Relaxed structures from a DFT study of CH3N(CH2)CH3 adsorbed on Pt(111)

They can include metastable forms and reference structures, such as a clean host or a free molecule. Learned potentials proposed many of the starting structures, and made any amorphous part.

A slab (C3H8NPt76), relaxed in rev-vdW-DF2 with the first 38 atoms held:
88
Lattice="12.1874 0 0 -6.0937 10.5546 0 0 0 25" pbc="T T F"
Pt 0 0 6
Pt 4.811 0.555 6
Pt 9.622 1.111 6
Pt 2.245 1.667 6
Pt 7.056 2.222 6
Pt -0.321 2.777 6
Pt 4.49 3.333 6
Pt 9.301 3.889 6
Pt 1.924 4.444 6
Pt 6.735 5 6
Pt -0.641 5.555 6
Pt 4.169 6.111 6
Pt -3.207 6.666 6
Pt 1.604 7.222 6
Pt 6.414 7.777 6
Pt -0.962 8.333 6
Pt 3.849 8.888 6
Pt -3.528 9.444 6
Pt 1.283 9.999 6
Pt 3.207 0.37 8.283
Pt 8.018 0.926 8.283
Pt 0.641 1.481 8.283
Pt 5.452 2.037 8.283
Pt 10.263 2.592 8.283
Pt 2.886 3.148 8.283
Pt 7.697 3.703 8.283
Pt 0.321 4.259 8.283
Pt 5.132 4.814 8.283
Pt -2.245 5.37 8.283
Pt 2.566 5.925 8.283
Pt 7.377 6.481 8.283
Pt 0 7.036 8.283
Pt 4.811 7.592 8.283
Pt -2.566 8.147 8.283
Pt 2.245 8.703 8.283
Pt -5.132 9.258 8.283
Pt -0.321 9.814 8.283
Pt 4.49 10.369 8.283
Pt 1.614 0.189 10.541
Pt 6.417 0.736 10.537
Pt 11.233 1.299 10.532
Pt 3.855 1.856 10.539
Pt 8.666 2.408 10.539
Pt 1.303 2.973 10.543
Pt 6.098 3.511 10.529
Pt -1.27 4.077 10.54
Pt 8.351 5.187 10.53
Pt 0.977 5.74 10.543
Pt -1.597 6.855 10.531
Pt 0.651 8.514 10.539
Pt -1.927 9.621 10.538
Pt 2.891 10.185 10.523
Pt 3.556 4.658 10.586
Pt 5.776 6.3 10.563
Pt 3.225 7.393 10.567
Pt -4.201 7.959 10.606
Pt 5.467 9.065 10.569
Pt 0.023 0.038 12.817
Pt 4.83 0.56 12.834
Pt 9.644 1.131 12.833
Pt 2.268 1.682 12.841
Pt 7.077 2.218 12.833
Pt -0.295 2.797 12.833
Pt 4.511 3.33 12.836
Pt 9.337 3.89 12.833
Pt 1.953 4.462 12.843
Pt 6.786 4.958 12.79
Pt -0.607 5.567 12.835
Pt -3.154 6.662 12.827
Pt 1.614 7.238 12.837
Pt -0.948 8.347 12.837
Pt 3.824 8.943 12.797
Pt -3.503 9.464 12.848
Pt 1.289 10.015 12.834
Pt 4.219 6.135 12.996
Pt 6.436 7.77 12.97
C 4.707 6.539 14.96
N 5.918 7.408 15.056
H 7.223 5.749 15.278
H 4.774 9.182 15.268
H 4.903 5.573 15.444
H 3.847 7.051 15.409
H 7.932 7.333 15.711
H 6.5 9.336 15.714
C 7.027 6.716 15.765
C 5.62 8.682 15.762
H 6.736 6.556 16.817
H 5.366 8.46 16.813

A slab (C3H8NPt76), relaxed in rev-vdW-DF2 with the first 38 atoms held:
88
Lattice="12.1874 0 0 -6.0937 10.5546 0 0 0 25" pbc="T T F"
Pt 0 0 6
Pt 4.811 0.555 6
Pt 9.622 1.111 6
Pt 2.245 1.667 6
Pt 7.056 2.222 6
Pt -0.321 2.777 6
Pt 4.49 3.333 6
Pt 9.301 3.889 6
Pt 1.924 4.444 6
Pt 6.735 5 6
Pt -0.641 5.555 6
Pt 4.169 6.111 6
Pt -3.207 6.666 6
Pt 1.604 7.222 6
Pt 6.414 7.777 6
Pt -0.962 8.333 6
Pt 3.849 8.888 6
Pt -3.528 9.444 6
Pt 1.283 9.999 6
Pt 3.207 0.37 8.283
Pt 8.018 0.926 8.283
Pt 0.641 1.481 8.283
Pt 5.452 2.037 8.283
Pt 10.263 2.592 8.283
Pt 2.886 3.148 8.283
Pt 7.697 3.703 8.283
Pt 0.321 4.259 8.283
Pt 5.132 4.814 8.283
Pt -2.245 5.37 8.283
Pt 2.566 5.925 8.283
Pt 7.377 6.481 8.283
Pt 0 7.036 8.283
Pt 4.811 7.592 8.283
Pt -2.566 8.147 8.283
Pt 2.245 8.703 8.283
Pt -5.132 9.258 8.283
Pt -0.321 9.814 8.283
Pt 4.49 10.369 8.283
Pt 6.414 0.738 10.538
Pt 11.236 1.291 10.54
Pt 3.852 1.85 10.54
Pt 8.665 2.407 10.54
Pt 1.287 2.956 10.537
Pt 6.099 3.519 10.541
Pt -1.278 4.072 10.543
Pt 3.532 4.629 10.54
Pt 8.344 5.19 10.539
Pt 0.966 5.741 10.541
Pt 5.782 6.299 10.538
Pt -1.6 6.852 10.54
Pt 3.21 7.408 10.542
Pt 0.637 8.521 10.539
Pt 5.457 9.072 10.541
Pt 2.889 10.184 10.542
Pt 1.621 0.165 10.576
Pt -4.157 7.979 10.573
Pt -1.944 9.625 10.576
Pt 0.005 0.016 12.834
Pt 4.832 0.575 12.828
Pt 9.63 1.125 12.836
Pt 2.252 1.693 12.829
Pt 7.07 2.234 12.834
Pt -0.31 2.79 12.835
Pt 4.5 3.346 12.835
Pt 9.312 3.892 12.837
Pt 1.934 4.46 12.835
Pt 6.743 5.007 12.835
Pt -0.628 5.566 12.835
Pt 4.173 6.12 12.834
Pt -3.195 6.661 12.825
Pt 1.615 7.234 12.835
Pt 6.412 7.779 12.825
Pt -0.946 8.344 12.833
Pt 3.854 8.904 12.837
Pt 1.294 10.011 12.836
Pt -3.509 9.48 13.058
H -3.167 6.786 15.177
H 6.519 7.839 15.178
C -3.418 9.697 15.242
H 2.052 0.033 15.377
H -2.346 9.879 15.376
N -3.869 8.617 15.963
C -3.033 7.445 16.077
H -1.975 7.733 16.122
C 6.898 8.389 16.08
H 6.361 9.345 16.135
H -3.312 6.868 16.969
H 6.686 7.778 16.968
